Relaxed structures from a DFT study of Mg on In's site in free-standing monolayer InSe

They can include metastable forms and reference structures, such as a clean host or a free molecule. Learned potentials proposed many of the starting structures, and made any amorphous part.

A slab (In71MgSe72, charge +1), relaxed in rev-vdW-DF2:
144
Lattice="24.2958 0 0 -12.1479 21.0408 0 0 0 21" pbc="T T F"
Se 4.066 2.347 7.781
Se 8.105 2.339 7.773
Se 12.149 2.337 7.765
Se 16.192 2.338 7.776
Se 20.231 2.348 7.784
Se 0 2.526 7.784
Se -2.028 5.845 7.803
Se 2.029 5.845 7.803
Se 6.078 5.85 7.774
Se 10.125 5.846 7.762
Se 14.171 5.845 7.762
Se 18.218 5.85 7.774
Se 0.001 9.345 7.779
Se 12.148 9.35 7.762
Se -4.048 9.356 7.765
Se 4.049 9.357 7.766
Se 8.097 9.353 7.766
Se 16.198 9.352 7.764
Se -6.069 12.857 7.764
Se -2.024 12.859 7.77
Se 2.025 12.859 7.772
Se 6.07 12.857 7.768
Se 10.121 12.853 7.776
Se 14.175 12.853 7.773
Se 12.148 16.346 7.784
Se -8.101 16.362 7.803
Se -4.055 16.369 7.778
Se 0.001 16.365 7.771
Se 4.056 16.369 7.783
Se 8.1 16.361 7.806
Se -9.96 19.777 7.781
Se 9.959 19.777 7.788
Se -6.072 19.875 7.802
Se -2.02 19.869 7.765
Se 2.021 19.869 7.767
Se 6.072 19.875 7.806
In 0 0 8.096
In 8.129 0.006 9.07
In 12.148 0.002 9.059
In 16.167 0.005 9.074
In 4.145 0.068 9.144
In 20.149 0.07 9.148
In 6.112 3.528 9.074
In 10.135 3.514 9.059
In 14.162 3.514 9.06
In 18.185 3.529 9.076
In 2.133 3.555 9.144
In 22.164 3.556 9.145
In 0 7.026 9.091
In 4.069 7.037 9.071
In 8.111 7.02 9.059
In 12.148 7.014 9.055
In 16.185 7.02 9.059
In 20.227 7.037 9.071
In -6.075 10.52 9.058
In -2.025 10.524 9.064
In 2.026 10.524 9.065
In 6.075 10.52 9.06
In 10.124 10.507 9.06
In 14.172 10.507 9.059
In -4.046 14.025 9.063
In 0 14.027 9.062
In 4.047 14.025 9.067
In 8.088 13.998 9.074
In 12.149 13.984 9.077
In 16.207 13.998 9.07
In 10.135 17.414 9.147
In 14.162 17.417 9.144
In -6.062 17.528 9.09
In -2.021 17.533 9.064
In 2.021 17.534 9.066
In 6.064 17.528 9.095
In 4.089 0.026 11.945
In 8.128 0.004 11.876
In 12.148 0.002 11.867
In 16.169 0.003 11.88
In 20.206 0.027 11.949
In 2.068 3.529 11.946
In 6.102 3.523 11.885
In 10.134 3.514 11.866
In 14.162 3.515 11.867
In 18.195 3.523 11.887
In 22.229 3.529 11.947
In 0 7.028 11.896
In 4.067 7.037 11.877
In 8.111 7.019 11.867
In 12.148 7.014 11.863
In 16.186 7.019 11.866
In 20.229 7.037 11.877
In -6.075 10.52 11.866
In -2.026 10.525 11.871
In 2.027 10.525 11.873
In 6.076 10.52 11.868
In 10.125 10.507 11.868
In 14.172 10.508 11.866
In -4.046 14.024 11.871
In 0 14.027 11.869
In 4.046 14.024 11.874
In 8.088 14.001 11.88
In 12.149 13.995 11.888
In 16.209 14 11.876
In -6.061 17.527 11.894
In -2.02 17.533 11.871
In 2.02 17.533 11.874
In 6.063 17.527 11.9
In 10.126 17.485 11.948
In 14.17 17.487 11.946
Mg 0.001 0.001 12.982
Se 8.115 2.342 13.165
Se 12.148 2.338 13.159
Se 16.181 2.342 13.167
Se 4.086 2.359 13.218
Se 20.211 2.36 13.221
Se 0.001 2.493 13.238
Se 10.128 5.847 13.159
Se 14.169 5.848 13.159
Se -2.044 5.88 13.18
Se 2.044 5.88 13.179
Se 6.085 5.857 13.166
Se 18.211 5.858 13.166
Se 12.149 9.346 13.159
Se -4.053 9.365 13.167
Se 0 9.365 13.17
Se 4.053 9.364 13.168
Se 8.099 9.351 13.16
Se 16.198 9.352 13.158
Se -6.064 12.849 13.166
Se 6.065 12.848 13.17
Se 10.119 12.842 13.167
Se 14.179 12.842 13.166
Se -2.022 12.86 13.161
Se 2.022 12.86 13.163
Se -8.077 16.331 13.178
Se 8.078 16.331 13.184
Se 12.149 16.324 13.22
Se -4.038 16.359 13.169
Se -0.001 16.362 13.162
Se 4.038 16.359 13.172
Se -9.988 19.795 13.238
Se 9.99 19.795 13.237
Se -6.033 19.871 13.178
Se -2.012 19.869 13.167
Se 2.011 19.869 13.169
Se 6.034 19.871 13.183

A slab (In71MgSe72, net moment 1 μB), relaxed in rev-vdW-DF2:
144
Lattice="24.2958 0 0 -12.1479 21.0408 0 0 0 21" pbc="T T F"
Se 4.052 2.339 7.802
Se 8.099 2.337 7.795
Se 12.148 2.338 7.788
Se 16.197 2.337 7.796
Se 20.244 2.34 7.802
Se 6.074 5.846 7.795
Se 10.124 5.845 7.788
Se 14.172 5.845 7.788
Se 18.222 5.845 7.796
Se -2.025 5.851 7.794
Se 2.025 5.851 7.795
Se 0 9.348 7.799
Se -4.049 9.354 7.789
Se 4.049 9.354 7.789
Se 8.099 9.351 7.788
Se 12.148 9.351 7.788
Se 16.197 9.351 7.788
Se -6.072 12.857 7.789
Se -2.024 12.859 7.791
Se 2.024 12.859 7.791
Se 6.072 12.857 7.79
Se 10.122 12.858 7.796
Se 14.173 12.858 7.795
Se -8.094 16.362 7.794
Se -4.052 16.367 7.799
Se 0 16.364 7.791
Se 4.052 16.367 7.8
Se 8.092 16.361 7.793
Se 12.149 16.361 7.801
Se -6.069 19.869 7.794
Se -2.022 19.871 7.789
Se 2.022 19.871 7.789
Se 6.068 19.869 7.794
Se 0 2.342 7.924
Se -10.119 19.869 7.922
Se 10.119 19.87 7.924
In 4.099 0.019 9.125
In 8.105 -0.002 9.083
In 12.148 0.001 9.079
In 16.19 -0.002 9.084
In 20.195 0.02 9.124
In 2.067 3.54 9.124
In 6.079 3.51 9.087
In 10.126 3.508 9.079
In 14.17 3.508 9.08
In 18.217 3.51 9.088
In 22.228 3.541 9.125
In -4.051 7.021 9.084
In 0 7.013 9.094
In 4.052 7.021 9.083
In 8.101 7.015 9.079
In 12.148 7.014 9.078
In 16.195 7.015 9.08
In -6.075 10.52 9.079
In -2.026 10.522 9.082
In 2.026 10.522 9.082
In 6.075 10.52 9.079
In 10.123 10.517 9.08
In 14.173 10.517 9.08
In -8.093 14.022 9.083
In -4.049 14.026 9.082
In 0 14.027 9.081
In 4.049 14.025 9.083
In 8.093 14.022 9.084
In 12.148 14.021 9.089
In -6.075 17.535 9.093
In -2.023 17.534 9.082
In 2.023 17.534 9.083
In 6.075 17.534 9.095
In 10.115 17.479 9.121
In 14.18 17.48 9.125
In 0.001 0 9.212
In 4.084 0.012 11.924
In 12.149 0.001 11.885
In 20.214 0.012 11.924
In 2.051 3.53 11.924
In 6.08 3.511 11.895
In 10.127 3.509 11.885
In 14.17 3.509 11.886
In 18.217 3.51 11.897
In 22.246 3.531 11.924
In -4.051 7.024 11.891
In 0 7.014 11.902
In 4.053 7.024 11.891
In 8.102 7.016 11.885
In 12.148 7.014 11.885
In 16.194 7.016 11.886
In -6.075 10.52 11.885
In -2.026 10.523 11.889
In 2.026 10.523 11.889
In 6.075 10.52 11.885
In 10.124 10.517 11.886
In 14.173 10.517 11.886
In -8.091 14.02 11.891
In -4.047 14.025 11.888
In 0 14.027 11.888
In 4.048 14.025 11.889
In 8.092 14.021 11.892
In 12.149 14.022 11.897
In -6.074 17.534 11.902
In -2.021 17.534 11.888
In 2.022 17.534 11.889
In 6.075 17.534 11.904
In 10.117 17.499 11.92
In 14.18 17.501 11.924
In -4.039 21.038 11.89
In 4.04 21.038 11.892
Mg 0.001 0.001 12.338
Se 4.069 2.35 13.212
Se 8.107 2.338 13.176
Se 12.148 2.338 13.176
Se 16.189 2.338 13.177
Se 20.228 2.349 13.212
Se 0.001 2.409 13.16
Se 10.125 5.846 13.176
Se 14.171 5.846 13.176
Se -2.036 5.874 13.2
Se 2.036 5.874 13.199
Se 6.078 5.852 13.177
Se 18.218 5.852 13.177
Se 12.148 9.35 13.176
Se -4.052 9.36 13.179
Se 0 9.359 13.178
Se 4.053 9.36 13.179
Se 8.099 9.351 13.176
Se 16.197 9.351 13.176
Se -6.068 12.852 13.179
Se -2.023 12.859 13.179
Se 2.023 12.859 13.179
Se 6.069 12.852 13.18
Se 10.12 12.852 13.177
Se 14.177 12.851 13.177
Se -8.079 16.341 13.199
Se 8.081 16.342 13.2
Se 12.147 16.344 13.211
Se -4.043 16.361 13.178
Se 0 16.363 13.179
Se 4.043 16.362 13.178
Se -10.06 19.837 13.161
Se 10.063 19.836 13.157
Se -6.042 19.867 13.199
Se -2.016 19.871 13.179
Se 2.017 19.871 13.18
Se 6.044 19.867 13.2

A slab (In71MgSe72, charge -1), relaxed in rev-vdW-DF2:
144
Lattice="24.2958 0 0 -12.1479 21.0408 0 0 0 21" pbc="T T F"
Se 0 2.277 7.782
Se 4.036 2.33 7.786
Se 8.093 2.339 7.762
Se 12.148 2.339 7.761
Se 16.203 2.339 7.763
Se 20.26 2.33 7.786
Se -2.022 5.833 7.771
Se 2.022 5.833 7.771
Se 6.072 5.839 7.762
Se 10.123 5.844 7.762
Se 14.173 5.844 7.762
Se 18.224 5.839 7.763
Se -4.049 9.348 7.759
Se 0 9.348 7.76
Se 4.049 9.348 7.758
Se 8.1 9.351 7.761
Se 12.148 9.352 7.762
Se 16.196 9.351 7.762
Se -6.077 12.86 7.758
Se -2.026 12.857 7.758
Se 2.026 12.858 7.758
Se 6.077 12.86 7.759
Se 10.127 12.863 7.763
Se 14.169 12.863 7.762
Se -8.107 16.373 7.771
Se -4.052 16.367 7.759
Se 0 16.366 7.758
Se 4.053 16.367 7.76
Se 8.107 16.373 7.771
Se 12.148 16.38 7.786
Se -10.175 19.902 7.779
Se -6.085 19.876 7.77
Se -2.027 19.873 7.758
Se 2.028 19.874 7.758
Se 6.086 19.876 7.771
Se 10.176 19.903 7.783
In 10.117 3.503 9.049
In 14.179 3.503 9.049
In 4.041 7.004 9.049
In 8.092 7.01 9.049
In 12.148 7.014 9.049
In 16.204 7.01 9.049
In -6.071 10.522 9.046
In -2.024 10.516 9.046
In 2.024 10.516 9.046
In 6.072 10.522 9.046
In 10.123 10.528 9.049
In 14.173 10.528 9.049
In -8.103 14.039 9.049
In -4.052 14.03 9.046
In 0 14.027 9.044
In 4.052 14.03 9.046
In 8.103 14.04 9.05
In -2.029 17.535 9.045
In 2.028 17.535 9.046
In -4.062 21.038 9.049
In 0 21.038 9.045
In 4.062 21.038 9.05
In -1.977 3.475 9.062
In 1.977 3.476 9.062
In 6.056 3.496 9.056
In 18.241 3.496 9.057
In -4.041 7.004 9.05
In 0 7.003 9.055
In 12.148 14.048 9.056
In -6.083 17.539 9.054
In 6.083 17.539 9.055
In -10.127 17.592 9.061
In 10.126 17.591 9.062
In -8.15 21.014 9.061
In 8.15 21.015 9.063
In 0.002 0 9.388
In 0 14.027 11.85
In -1.984 3.477 11.875
In 1.985 3.478 11.874
In 6.058 3.498 11.86
In 10.118 3.503 11.855
In 14.178 3.503 11.855
In 18.238 3.497 11.861
In -4.043 7.009 11.855
In 0 7.004 11.862
In 4.043 7.009 11.854
In 8.093 7.011 11.855
In 12.148 7.014 11.855
In 16.203 7.011 11.855
In -6.072 10.522 11.852
In -2.024 10.517 11.852
In 2.024 10.517 11.852
In 6.072 10.522 11.851
In 10.123 10.527 11.855
In 14.173 10.527 11.855
In -8.1 14.035 11.854
In -4.052 14.029 11.852
In 4.052 14.029 11.852
In 8.1 14.035 11.854
In 12.148 14.045 11.861
In -6.082 17.539 11.861
In -2.028 17.535 11.852
In 2.028 17.535 11.852
In 6.083 17.539 11.862
In -10.129 17.583 11.874
In 10.128 17.583 11.874
In -8.144 21.021 11.874
In -4.057 21.038 11.854
In 0 21.038 11.851
In 4.057 21.038 11.854
In 8.145 21.021 11.876
Mg 24.292 0.001 12.263
Se 4.047 2.336 13.149
Se 8.099 2.337 13.145
Se 12.148 2.337 13.14
Se 16.197 2.337 13.145
Se -2.031 5.85 13.144
Se 2.031 5.85 13.144
Se 6.074 5.845 13.145
Se 10.123 5.845 13.142
Se 14.173 5.845 13.142
Se 18.223 5.845 13.145
Se -4.05 9.354 13.141
Se 0 9.355 13.143
Se 4.051 9.354 13.141
Se 8.098 9.352 13.14
Se 12.148 9.352 13.142
Se 16.198 9.352 13.14
Se -6.073 12.856 13.141
Se -2.024 12.859 13.138
Se 2.024 12.859 13.138
Se 6.073 12.856 13.141
Se 10.123 12.859 13.145
Se 14.173 12.859 13.145
Se -8.098 16.358 13.143
Se -4.047 16.364 13.142
Se 0 16.365 13.138
Se 4.046 16.363 13.142
Se 8.097 16.357 13.144
Se 12.148 16.368 13.15
Se -6.067 19.875 13.143
Se -2.022 19.872 13.141
Se 2.022 19.872 13.141
Se 6.066 19.875 13.144
Se 20.25 2.336 13.151
Se 0 2.399 13.241
Se -10.072 19.842 13.239
Se 10.07 19.84 13.242
